Relaxed structures from a DFT study of the gas-phase reaction HF + Si(NH2)(OSiH3)3 → NH3 + SiF(OSiH3)3; second reactant: a molecular model of an amino group on oxide, surface modeled: silicon oxynitride

They can include metastable forms and fragments. Learned potentials proposed many of the starting structures.

The reactants' complex (1 F, 12 H, 1 N, 3 O and 4 Si atoms, singlet), relaxed in ωB97X-D3(BJ):
21
pbc="F F F"
F 1.641 -2.248 0.411
H 1.643 -1.668 -0.372
N 1.313 -0.498 -1.483
H 1.022 -0.914 -2.361
H 2.143 0.06 -1.651
Si 0.055 0.3 -0.579
O 0.7 0.794 0.817
Si 1.049 0.239 2.334
H 0.161 -0.893 2.685
H 2.474 -0.157 2.406
H 0.805 1.368 3.267
O -0.507 1.603 -1.362
Si -1.096 3.067 -0.892
H 0.028 3.992 -0.598
H -1.908 3.609 -2.007
H -1.94 2.916 0.321
O -1.139 -0.763 -0.38
Si -1.51 -2.355 -0.172
H -1.232 -2.783 1.216
H -0.742 -3.174 -1.142
H -2.96 -2.497 -0.457
